Relaxed structures: R-3m NaTmS2(10-11) on Ia-3 Y2O3(110)

6 cells of NaTmS2(10-11) on 2 of Y2O3(110), with [2-31-1] along [1-1-1]; the film is strained by +4.3% and −2.2% in the plane and −1.1% along its normal. The learned potential PET-MAD placed the film on the substrate, for up to three pairs of terminations. DFT then relaxed up to 6 Å on each side of the interface, with the rest of the substrate held and the rest of the film rigid, and the same atoms of each slab alone.

The interface (36 Na, 120 O, 72 S, 36 Tm and 80 Y atoms), relaxed in r2SCAN+rVV10:
344
Lattice="9.167 0 0 3.0557 17.2855 0 0 0 51.2" pbc="T T F"
O 5.155 0.825 6.729
O 5.423 8.007 6.742
O 2.099 9.467 6.729
O 11.534 16.65 6.742
Y 1.737 5.123 6.776
O 3.927 5.138 6.816
Y 7.848 13.765 6.776
O 10.038 13.781 6.816
O 8.736 5.522 6.938
O 5.68 14.165 6.938
Y 4.38 2.929 6.976
Y 7.414 7.263 6.99
Y 10.492 11.571 6.976
Y 4.358 15.906 6.99
Y 7.308 1.183 7.149
O 2.05 3.072 7.062
O 6.492 3.271 7.124
Y 4.252 9.826 7.149
O 8.161 11.714 7.062
O 3.436 11.913 7.124
Y 4.395 6.605 8.354
O 8.41 8.548 8.354
Y 10.506 15.248 8.354
O 5.354 17.19 8.354
O 2.039 6.404 8.485
O 8.15 15.047 8.485
O 8.678 2.272 8.639
Y 7.67 4.283 8.605
O 5.622 10.914 8.639
Y 4.615 12.926 8.605
Y 10.669 8.625 8.672
Y 7.613 17.268 8.672
O 6.604 6.33 8.76
O 3.549 14.972 8.76
O 6.793 0.095 9.008
Y 1.686 2.013 8.957
O 4.019 2.173 9
O 3.738 8.737 9.008
Y 7.798 10.656 8.957
O 10.13 10.816 9
O 6.594 3.25 10.418
O 4.067 5.609 10.398
Y 7.839 7.403 10.371
O 3.539 11.893 10.418
O 10.178 14.252 10.398
Y 4.783 16.046 10.371
O 8.694 5.261 10.502
O 5.639 13.904 10.502
Y 7.82 1.367 10.582
Y 1.728 5.679 10.601
Y 4.764 10.01 10.582
Y 7.839 14.322 10.601
O 2.052 3.471 10.668
O 10.002 7.836 10.743
O 8.163 12.114 10.668
O 6.947 16.478 10.743
O 0.85 0.788 10.757
Y 4.398 3.395 10.822
O 6.962 9.431 10.757
Y 10.509 12.037 10.822
O 3.917 8.638 12.131
O 10.028 17.281 12.131
Y 7.441 4.462 12.207
O 6.838 6.713 12.213
Y 4.385 13.105 12.207
O 3.783 15.356 12.213
O 3.783 1.839 12.369
O 9.894 10.482 12.369
Y 1.528 2.161 12.45
O 8.44 2.482 12.532
Y 4.583 6.482 12.45
Y 7.639 10.803 12.45
O 5.385 11.125 12.532
Y 10.695 15.125 12.45
O 2.329 6.251 12.688
Y 1.726 8.502 12.694
O 8.44 14.893 12.688
Y 7.838 17.145 12.694
O 5.25 4.326 12.77
O 11.361 12.969 12.77
Y 7.838 0.94 14.078
Y 4.782 9.583 14.078
O 0.994 0.853 14.239
O 2.194 3.515 14.158
O 8.306 5.123 14.166
O 7.106 9.496 14.239
O 8.306 12.158 14.158
O 5.25 13.766 14.166
Y 4.385 2.96 14.322
Y 7.441 7.282 14.322
Y 10.496 11.603 14.322
Y 4.385 15.924 14.322
O 9.64 7.704 14.404
O 6.584 16.347 14.404
O 5.638 1.08 14.485
O 5.117 7.377 14.477
O 2.583 9.722 14.485
O 11.228 16.02 14.477
Y 1.329 5.542 14.565
Y 7.441 14.185 14.565
Y 1.329 2.301 15.95
O 5.385 4.231 15.874
Y 7.441 10.944 15.95
O 2.329 12.874 15.874
O 8.173 2.119 15.955
O 5.117 10.761 15.955
O 2.583 6.624 16.111
O 8.694 15.267 16.111
Y 4.583 0 16.193
Y 7.639 4.321 16.193
Y 1.528 8.643 16.193
Y 4.583 12.964 16.193
O 3.529 2.018 16.274
O 9.64 10.661 16.274
Y 4.782 6.342 16.436
O 7.106 6.524 16.431
Y 10.894 14.984 16.436
O 4.05 15.167 16.431
O 9.894 4.412 16.512
O 6.838 13.055 16.512
Y 4.782 3.101 17.821
Y 10.893 11.743 17.821
O 0.994 1.265 17.909
O 9.64 7.563 17.9
O 7.106 9.908 17.909
O 6.584 16.206 17.9
O 5.638 0.939 17.982
O 2.583 9.582 17.982
Y 7.838 1.361 18.064
Y 1.726 5.683 18.064
O 5.117 7.79 18.146
Y 4.782 10.004 18.064
Y 7.838 14.325 18.064
O 11.228 16.432 18.146
O 6.973 3.52 18.219
O 3.917 5.128 18.228
O 3.917 12.163 18.219
O 10.028 13.77 18.228
Y 7.441 7.703 18.307
Y 4.385 16.346 18.307
O 0.871 4.346 19.63
O 6.951 12.945 19.607
Y 4.39 0.151 19.688
O 3.806 2.404 19.681
Y 10.47 8.781 19.663
O 9.88 11.037 19.69
Y 1.556 2.184 19.884
O 6.842 6.195 19.89
O 3.765 14.798 19.852
Y 10.692 15.125 19.933
Y 4.594 6.507 19.962
O 2.319 6.816 20.032
Y 7.622 10.78 19.96
O 8.442 15.448 19.992
Y 7.862 4.231 20.149
O 2.178 0.004 20.202
O 8.471 1.93 20.153
O 5.367 10.532 20.206
Y 4.786 12.805 20.16
O 8.308 8.648 20.342
O 5.341 0.92 21.58
Y 1.757 5.296 21.611
O 2.185 9.407 21.583
Y 7.826 13.91 21.555
O 4.004 5.25 21.74
O 5.221 7.826 21.684
O 10.17 13.798 21.705
O 11.369 16.465 21.707
O 2.164 3.131 21.842
Y 4.484 3.082 21.774
O 6.674 3.407 21.844
Y 10.527 11.601 21.803
Y 4.397 15.978 21.81
O 5.594 14.106 21.912
Y 7.515 1.254 22.044
O 8.749 5.496 21.981
Y 7.386 7.321 22
O 8.132 11.671 21.978
O 3.641 11.933 21.951
Y 4.294 9.72 22.125
O 2.429 0.075 23.031
O 8.174 15.309 23.15
O 8.827 2.353 23.373
O 6.382 5.965 23.391
Y 10.418 15.297 23.412
Y 4.597 0.087 23.48
Y 1.822 2.017 23.61
Y 7.77 4.381 23.561
Y 4.375 6.569 23.561
Y 10.606 8.594 23.553
Y 4.583 13.055 23.57
O 10.146 10.72 23.725
O 2.038 6.175 23.813
O 3.528 8.55 23.812
O 8.431 8.496 23.83
O 4.127 2.452 23.93
Y 8.048 10.895 24.028
O 3.426 14.823 24.079
O 6.834 0.093 24.223
O 6.47 12.456 24.515
S 5.94 9.378 24.95
Na 7.201 14.56 25.111
Na 8.498 1.555 25.388
S 3.292 11.906 25.609
S 8.25 5.658 25.835
S 9.752 14.398 25.846
Tm 1.674 5.672 25.922
Na 3.543 9.333 25.873
S 3.925 0.018 26.002
S 1.542 3.069 25.96
Tm 8.012 8.195 26.041
Tm 4.149 2.692 26.122
Tm 3.157 14.447 26.309
Tm 5.802 11.648 26.417
Tm 9.529 16.987 26.423
S 4.251 5.42 26.655
S 10.592 8.194 26.855
S 6.617 2.349 27.108
S 8.283 10.933 27.062
S 3.006 16.924 27.207
S 5.676 14.107 27.323
Na 10.974 11.028 27.91
Na 7.039 4.992 28.073
Na 4.67 7.8 28.22
Na 8.611 13.709 28.178
Na 5.885 16.72 28.243
Na 0.489 2.283 28.27
S 7.364 7.79 28.735
S 3.348 2.133 28.808
S 10.016 5.006 28.8
S 4.838 10.645 28.761
S 11.485 13.603 28.843
S 8.875 16.428 28.958
Tm 5.822 1.707 29.648
Tm 9.898 7.461 29.596
Tm 7.383 10.33 29.608
Tm 3.27 4.591 29.653
Tm 4.796 13.231 29.685
Tm 11.424 16.117 29.676
S 8.403 1.423 30.5
S 5.857 4.303 30.5
S 3.311 7.184 30.5
S 9.931 10.065 30.5
S 7.385 12.946 30.5
S 4.838 15.827 30.5
Na 2.106 1.153 31.303
Na 8.727 4.034 31.303
Na 6.18 6.915 31.303
Na 3.634 9.796 31.303
Na 10.255 12.677 31.303
Na 7.708 15.558 31.303
S 4.976 0.885 32.105
S 2.43 3.766 32.105
S 9.05 6.647 32.105
S 6.504 9.528 32.105
S 3.958 12.409 32.105
S 10.578 15.29 32.105
Tm 7.557 0.619 32.947
Tm 5.01 3.5 32.947
Tm 2.464 6.381 32.947
Tm 9.085 9.262 32.947
Tm 6.538 12.143 32.947
Tm 3.992 15.024 32.947
S 0.969 0.353 33.79
S 7.59 3.234 33.79
S 5.043 6.115 33.79
S 2.497 8.996 33.79
S 9.117 11.877 33.79
S 6.571 14.758 33.79
Na 3.839 0.084 34.593
Na 1.292 2.965 34.593
Na 7.913 5.846 34.593
Na 5.367 8.727 34.593
Na 2.82 11.608 34.593
Na 9.441 14.489 34.593
S 4.162 2.697 35.395
S 1.616 5.578 35.395
S 8.237 8.459 35.395
S 5.69 11.34 35.395
S 3.144 14.221 35.395
S 9.764 17.102 35.395
Tm 6.743 2.431 36.238
Tm 4.197 5.312 36.238
Tm 1.65 8.193 36.238
Tm 8.271 11.074 36.238
Tm 5.724 13.955 36.238
Tm 3.178 16.836 36.238
S 9.322 2.165 37.08
S 6.776 5.046 37.08
S 4.23 7.927 37.08
S 10.85 10.808 37.08
S 8.304 13.689 37.08
S 5.757 16.57 37.08
Na 3.025 1.896 37.883
Na 9.646 4.777 37.883
Na 7.099 7.658 37.883
Na 4.553 10.539 37.883
Na 11.173 13.42 37.883
Na 8.627 16.301 37.883
S 5.895 1.628 38.685
S 3.349 4.509 38.685
S 9.969 7.39 38.685
S 7.423 10.271 38.685
S 4.877 13.152 38.685
S 11.497 16.032 38.685
Tm 8.461 1.326 39.574
Tm 5.921 4.22 39.575
Tm 3.368 7.088 39.574
Tm 9.995 9.982 39.575
Tm 7.442 12.85 39.574
Tm 4.902 15.744 39.575
S 1.906 1.069 40.377
S 8.543 3.929 40.367
S 5.981 6.831 40.377
S 3.45 9.691 40.367
S 10.055 12.593 40.377
S 7.525 15.453 40.367
Na 4.772 0.894 41.314
Na 8.846 6.656 41.314
Na 3.753 12.418 41.314
Na 2.288 3.708 41.384
Na 6.362 9.47 41.384
Na 10.436 15.232 41.384
S 5.145 3.582 42.101
S 9.219 9.344 42.101
S 4.126 15.105 42.101
S 7.67 0.646 42.156
S 2.577 6.408 42.156
S 6.652 12.17 42.156
Tm 7.776 3.316 42.813
Tm 2.683 9.078 42.813
Tm 6.758 14.839 42.813
Tm 1.232 0.446 42.86
Tm 5.306 6.208 42.86
Tm 9.38 11.97 42.86
S 7.689 5.742 43.807
S 2.597 11.504 43.807
S 6.671 17.266 43.807
S 0.949 2.813 43.91
S 5.023 8.575 43.91
S 9.098 14.337 43.91
Na 1.121 5.429 44.333
Na 5.195 11.191 44.333
Na 9.27 16.953 44.333

The strained slab of R-3m NaTmS2(10-11) alone (36 Na, 72 S and 36 Tm atoms), relaxed in r2SCAN+rVV10:
144
Lattice="9.167 0 0 3.0557 17.2855 0 0 0 33.6" pbc="T T F"
Na 8.157 3.442 7.114
Na 3.064 9.204 7.114
Na 7.139 14.965 7.114
S 4.243 0.297 7.63
S 8.317 6.059 7.63
S 3.224 11.821 7.631
S 1.609 3.154 7.684
S 5.684 8.916 7.684
S 9.758 14.678 7.683
Tm 3.952 2.653 8.649
Tm 8.026 8.415 8.65
Tm 2.933 14.177 8.649
Tm 1.466 5.534 8.693
Tm 5.54 11.296 8.694
Tm 9.615 17.058 8.693
S 6.651 2.424 9.306
S 1.558 8.186 9.306
S 5.632 13.948 9.306
S 4.077 5.256 9.365
S 8.152 11.018 9.366
S 3.059 16.78 9.366
Na 6.929 5.15 10.03
Na 11.005 10.911 10.031
Na 5.912 16.673 10.031
Na 0.405 2.191 10.108
Na 4.479 7.952 10.108
Na 8.555 13.714 10.109
S 3.296 2.036 11.075
S 9.904 4.936 11.092
S 7.37 7.798 11.075
S 4.811 10.698 11.092
S 11.445 13.56 11.075
S 8.885 16.46 11.092
Tm 5.88 1.755 11.867
Tm 3.327 4.624 11.865
Tm 9.954 7.516 11.867
Tm 7.401 10.386 11.865
Tm 4.861 13.278 11.867
Tm 11.476 16.148 11.865
S 8.429 1.444 12.706
S 5.882 4.325 12.706
S 3.336 7.205 12.706
S 9.957 10.086 12.706
S 7.41 12.967 12.706
S 4.864 15.848 12.706
Na 2.131 1.175 13.51
Na 8.752 4.055 13.51
Na 6.205 6.936 13.51
Na 3.659 9.817 13.51
Na 10.28 12.698 13.51
Na 7.733 15.579 13.51
S 5.001 0.906 14.311
S 2.455 3.787 14.311
S 9.076 6.668 14.311
S 6.529 9.549 14.311
S 3.983 12.43 14.311
S 10.603 15.311 14.311
Tm 7.582 0.64 15.154
Tm 5.036 3.521 15.154
Tm 2.489 6.402 15.154
Tm 9.11 9.283 15.154
Tm 6.563 12.164 15.154
Tm 4.017 15.045 15.154
S 0.994 0.375 15.996
S 7.615 3.256 15.996
S 5.069 6.136 15.996
S 2.522 9.017 15.996
S 9.143 11.898 15.996
S 6.596 14.779 15.996
Na 3.864 0.105 16.8
Na 1.317 2.986 16.8
Na 7.938 5.867 16.8
Na 5.392 8.748 16.8
Na 2.845 11.629 16.8
Na 9.466 14.51 16.8
S 4.188 2.718 17.601
S 1.641 5.599 17.601
S 8.262 8.48 17.601
S 5.715 11.361 17.601
S 3.169 14.242 17.601
S 9.79 17.123 17.601
Tm 6.768 2.452 18.444
Tm 4.222 5.333 18.444
Tm 1.675 8.214 18.444
Tm 8.296 11.095 18.444
Tm 5.75 13.976 18.444
Tm 3.203 16.857 18.444
S 9.348 2.186 19.287
S 6.801 5.067 19.287
S 4.255 7.948 19.287
S 10.875 10.829 19.287
S 8.329 13.71 19.287
S 5.783 16.591 19.287
Na 3.05 1.917 20.09
Na 9.671 4.798 20.09
Na 7.124 7.679 20.09
Na 4.578 10.56 20.09
Na 11.199 13.441 20.09
Na 8.652 16.322 20.09
S 5.92 1.649 20.892
S 3.374 4.53 20.892
S 9.995 7.411 20.892
S 7.448 10.292 20.892
S 4.902 13.173 20.892
S 11.522 16.054 20.892
Tm 8.486 1.347 21.78
Tm 5.946 4.241 21.781
Tm 3.393 7.109 21.78
Tm 10.02 10.003 21.781
Tm 7.467 12.871 21.78
Tm 4.927 15.765 21.781
S 1.931 1.09 22.583
S 8.568 3.95 22.574
S 6.006 6.852 22.583
S 3.476 9.712 22.574
S 10.08 12.614 22.583
S 7.55 15.474 22.574
Na 4.797 0.915 23.521
Na 8.871 6.677 23.521
Na 3.779 12.439 23.521
Na 2.313 3.729 23.59
Na 6.388 9.491 23.59
Na 10.462 15.253 23.59
S 5.17 3.603 24.307
S 9.244 9.365 24.307
S 4.152 15.126 24.307
S 7.695 0.667 24.362
S 2.603 6.429 24.362
S 6.677 12.191 24.362
Tm 7.801 3.337 25.019
Tm 2.709 9.099 25.019
Tm 6.783 14.861 25.019
Tm 1.257 0.467 25.066
Tm 5.332 6.229 25.066
Tm 9.406 11.991 25.066
S 3.64 0.001 26.014
S 7.715 5.763 26.014
S 2.622 11.525 26.014
S 0.974 2.834 26.116
S 5.048 8.596 26.116
S 9.123 14.358 26.116
Na 1.146 5.45 26.539
Na 5.221 11.212 26.539
Na 9.295 16.974 26.539

The interface (36 Na, 120 O, 72 S, 36 Tm and 80 Y atoms), relaxed in r2SCAN+rVV10:
344
Lattice="9.167 0 0 3.0557 17.2855 0 0 0 51.2" pbc="T T F"
O 0.858 4.26 6.626
O 6.97 12.902 6.626
O 3.828 2.338 6.69
O 9.94 10.981 6.69
Y 4.315 0.217 6.816
O 6.652 5.924 6.845
Y 10.426 8.86 6.816
O 3.596 14.566 6.845
O 2.449 6.985 6.887
O 8.56 15.627 6.887
Y 1.542 2.227 6.995
Y 4.61 6.529 7.022
Y 7.653 10.87 6.995
Y 10.722 15.171 7.022
O 2.268 0.02 7.234
O 8.508 1.963 7.197
Y 7.928 4.171 7.169
O 8.379 8.663 7.234
O 5.452 10.606 7.197
Y 4.872 12.814 7.169
Y 1.724 5.346 8.336
Y 7.836 13.989 8.336
O 5.252 0.819 8.635
O 4.039 5.229 8.613
Y 7.452 7.266 8.646
O 5.252 7.834 8.571
O 2.197 9.462 8.635
O 10.151 13.872 8.613
Y 4.396 15.909 8.646
O 11.364 16.477 8.571
Y 4.409 2.998 8.726
Y 10.521 11.641 8.726
O 2.087 3.108 8.912
O 6.603 3.384 8.867
O 8.701 5.402 8.869
O 8.198 11.751 8.912
O 3.547 12.027 8.867
O 5.646 14.044 8.869
Y 7.477 1.26 8.973
Y 4.421 9.903 8.973
O 8.435 8.544 10.283
O 5.38 17.187 10.283
O 2.057 6.441 10.357
Y 4.379 6.633 10.403
O 8.169 15.084 10.357
Y 10.491 15.276 10.403
O 8.705 2.312 10.549
O 5.65 10.955 10.549
Y 4.58 0.002 10.635
Y 7.652 4.332 10.621
Y 10.691 8.645 10.635
Y 4.597 12.975 10.621
O 6.586 6.342 10.684
O 3.531 14.985 10.684
O 6.852 0.077 10.945
Y 1.736 2.026 10.852
O 4.054 2.213 10.853
O 3.796 8.72 10.945
Y 7.847 10.668 10.852
O 10.165 10.855 10.853
Y 7.838 7.422 12.242
Y 4.782 16.065 12.242
O 6.584 3.242 12.322
O 4.05 5.587 12.33
O 3.529 11.884 12.322
O 10.161 14.229 12.33
O 8.694 5.26 12.403
O 5.638 13.903 12.403
Y 7.838 1.361 12.486
Y 1.726 5.683 12.486
Y 4.782 10.004 12.486
Y 7.838 14.325 12.486
O 0.862 0.806 12.649
O 2.061 3.468 12.568
O 10.028 7.841 12.641
O 6.973 9.449 12.649
O 8.173 12.111 12.568
O 6.973 16.484 12.641
Y 4.385 3.381 12.729
Y 10.496 12.024 12.729
O 3.917 8.638 14.038
O 10.028 17.281 14.038
Y 7.441 4.462 14.114
O 6.838 6.713 14.119
Y 4.385 13.105 14.114
O 3.783 15.356 14.119
O 3.783 1.839 14.275
O 9.894 10.482 14.275
Y 1.528 2.161 14.357
O 8.44 2.482 14.438
Y 4.583 6.482 14.357
Y 7.639 10.803 14.357
O 5.385 11.125 14.438
Y 10.695 15.125 14.357
O 2.329 6.251 14.595
Y 1.726 8.502 14.6
O 8.44 14.893 14.595
Y 7.838 17.145 14.6
O 5.25 4.326 14.676
O 11.361 12.969 14.676
Y 7.838 0.94 15.985
Y 4.782 9.583 15.985
O 0.994 0.853 16.145
O 2.194 3.515 16.064
O 8.306 5.123 16.073
O 7.106 9.496 16.145
O 8.306 12.158 16.064
O 5.25 13.766 16.073
Y 4.385 2.96 16.228
Y 7.441 7.282 16.228
Y 10.496 11.603 16.228
Y 4.385 15.924 16.228
O 9.64 7.704 16.311
O 6.584 16.347 16.311
O 5.638 1.08 16.392
O 5.117 7.377 16.383
O 2.583 9.722 16.392
O 11.228 16.02 16.383
Y 1.329 5.542 16.471
Y 7.441 14.185 16.471
O 5.385 4.231 17.78
O 2.329 12.874 17.78
O 8.173 2.119 17.861
Y 1.329 2.301 17.856
O 5.117 10.761 17.861
Y 7.441 10.944 17.856
O 2.583 6.624 18.018
O 8.694 15.267 18.018
Y 4.583 0 18.099
Y 7.639 4.321 18.099
Y 1.528 8.643 18.099
Y 4.583 12.964 18.099
O 3.529 2.018 18.181
O 9.64 10.661 18.181
Y 4.782 6.342 18.342
O 7.106 6.524 18.337
Y 10.894 14.984 18.342
O 4.05 15.167 18.337
O 9.894 4.412 18.419
O 6.838 13.055 18.419
Y 4.788 3.131 19.705
Y 10.869 11.722 19.746
O 0.968 1.219 19.75
O 9.643 7.61 19.845
O 6.57 16.166 19.778
O 5.645 0.942 19.853
Y 7.826 1.362 19.94
Y 1.737 5.704 19.949
O 2.57 9.571 19.939
O 7.112 9.977 19.893
O 5.133 7.819 20.02
Y 4.789 9.983 19.979
Y 7.835 14.311 20.005
O 11.243 16.399 20.012
O 6.953 3.572 20.131
O 3.932 12.131 20.142
O 10.008 13.731 20.113
O 3.933 5.181 20.157
Y 7.435 7.724 20.217
Y 4.364 16.352 20.18
O 3.717 2.404 21.449
O 0.797 4.378 21.43
Y 4.348 0.156 21.525
O 9.846 10.954 21.641
Y 10.479 8.743 21.664
Y 1.491 2.223 21.762
O 6.775 6.245 21.782
O 6.948 12.994 21.755
O 3.938 14.729 21.837
Y 4.576 6.581 21.891
O 2.357 6.857 21.884
Y 10.708 15.085 21.88
O 8.479 15.472 21.904
O 8.393 2.069 21.979
Y 7.595 10.785 22.015
O 2.186 0.077 22.097
Y 4.715 12.666 22.087
Y 7.817 4.244 22.16
O 8.287 8.639 22.203
O 5.383 10.398 22.191
O 11.522 16.704 23.091
O 5.179 0.952 23.348
Y 1.741 5.247 23.34
O 10.147 13.69 23.444
O 4.08 5.229 23.546
O 3.383 11.805 23.486
Y 7.96 13.998 23.549
Y 4.375 16.029 23.517
Y 7.27 1.131 23.617
Y 4.29 3.031 23.576
O 2.072 3.116 23.628
O 8.746 5.633 23.624
Y 7.447 7.321 23.717
Y 10.422 11.533 23.667
O 5.205 7.694 23.906
O 2.183 9.384 24.038
O 6.774 3.294 24.144
O 8.251 11.81 24.074
Y 4.384 9.86 24.185
O 6.319 15.283 24.44
Na 7.443 17.258 25.207
Na 3.058 12.931 25.38
Tm 4.433 6.189 25.539
Na 8.878 4.773 25.591
S 8.161 9.047 25.633
S 5.545 12.133 25.574
S 1.844 6.28 25.815
S 3.276 15.327 25.865
S 6.871 0.493 26.116
S 4.068 3.45 26.121
Tm 1.598 8.824 26.128
Tm 8.012 11.58 26.255
Tm 6.538 3.118 26.417
Tm 5.776 14.7 26.463
Tm 0.16 0.368 26.915
S 4.193 8.692 26.918
S 10.66 11.448 26.899
S 6.737 5.741 26.982
S 8.291 14.222 27.107
S 9.26 2.909 27.365
S 5.813 17.273 27.377
Na 7.091 8.334 28.058
Na 4.615 11.248 28.118
Na 11.049 14.246 28.095
Na 2.987 2.722 28.32
Na 9.911 5.574 28.321
Na 8.635 17.066 28.317
S 10.06 8.302 28.824
S 7.455 11.079 28.899
S 5.943 2.505 29.019
S 3.423 5.422 28.995
S 4.928 13.988 28.959
S 11.562 16.88 29.149
Tm 5.877 5.059 29.7
Tm 3.4 7.899 29.668
Tm 10.004 10.761 29.715
Tm 7.463 13.618 29.714
Tm 8.447 2.229 29.843
Tm 4.972 16.527 29.845
S 1.887 1.865 30.602
S 8.508 4.746 30.602
S 5.961 7.627 30.602
S 3.415 10.508 30.602
S 10.035 13.389 30.602
S 7.489 16.269 30.602
Na 4.757 1.596 31.405
Na 2.21 4.476 31.405
Na 8.831 7.357 31.405
Na 6.284 10.238 31.405
Na 3.738 13.119 31.405
Na 10.359 16 31.405
S 7.627 1.327 32.207
S 5.08 4.208 32.207
S 2.534 7.089 32.207
S 9.155 9.97 32.207
S 6.608 12.851 32.207
S 4.062 15.732 32.207
Tm 1.04 1.061 33.05
Tm 7.661 3.942 33.05
Tm 5.115 6.823 33.05
Tm 2.568 9.704 33.05
Tm 9.189 12.585 33.05
Tm 6.642 15.466 33.05
S 3.62 0.796 33.892
S 1.073 3.677 33.892
S 7.694 6.558 33.892
S 5.147 9.438 33.892
S 2.601 12.319 33.892
S 9.222 15.2 33.892
Na 6.489 0.526 34.696
Na 3.943 3.407 34.696
Na 1.396 6.288 34.696
Na 8.017 9.169 34.696
Na 5.471 12.05 34.696
Na 2.924 14.931 34.696
S 0.192 0.258 35.497
S 6.813 3.139 35.497
S 4.267 6.02 35.497
S 1.72 8.901 35.497
S 8.341 11.782 35.497
S 5.795 14.663 35.497
Tm 9.394 2.873 36.34
Tm 6.847 5.754 36.34
Tm 4.301 8.635 36.34
Tm 10.921 11.516 36.34
Tm 8.375 14.397 36.34
Tm 5.829 17.278 36.34
S 2.806 2.607 37.183
S 9.427 5.488 37.183
S 6.88 8.369 37.183
S 4.334 11.25 37.183
S 10.954 14.131 37.183
S 8.408 17.012 37.183
Na 5.675 2.338 37.986
Na 3.129 5.219 37.986
Na 9.75 8.1 37.986
Na 7.203 10.981 37.986
Na 4.657 13.862 37.986
Na 11.278 16.743 37.986
S 8.546 2.07 38.788
S 5.999 4.951 38.788
S 3.453 7.832 38.788
S 10.073 10.713 38.788
S 7.527 13.594 38.788
S 4.981 16.475 38.788
Tm 1.951 1.781 39.677
Tm 8.565 4.649 39.676
Tm 6.025 7.543 39.677
Tm 3.472 10.411 39.676
Tm 10.099 13.305 39.677
Tm 7.546 16.173 39.676
S 4.573 1.49 40.469
S 2.01 4.392 40.479
S 8.647 7.252 40.469
S 6.085 10.154 40.479
S 3.555 13.014 40.469
S 10.159 15.916 40.479
Na 4.876 4.217 41.416
Na 8.95 9.979 41.416
Na 3.858 15.741 41.416
Na 7.485 1.27 41.486
Na 2.392 7.031 41.486
Na 6.466 12.793 41.486
S 1.175 1.143 42.203
S 5.249 6.905 42.203
S 9.323 12.667 42.203
S 7.774 3.969 42.258
S 2.682 9.731 42.258
S 6.756 15.493 42.258
Tm 3.806 0.877 42.915
Tm 7.88 6.639 42.915
Tm 2.788 12.401 42.915
Tm 1.336 3.769 42.962
Tm 5.41 9.531 42.962
Tm 9.485 15.293 42.962
S 3.719 3.303 43.91
S 7.794 9.065 43.91
S 2.701 14.827 43.91
S 6.146 0.374 44.012
S 10.22 6.136 44.012
S 5.128 11.898 44.012
Na 6.318 2.99 44.435
Na 10.392 8.752 44.435
Na 5.3 14.514 44.435
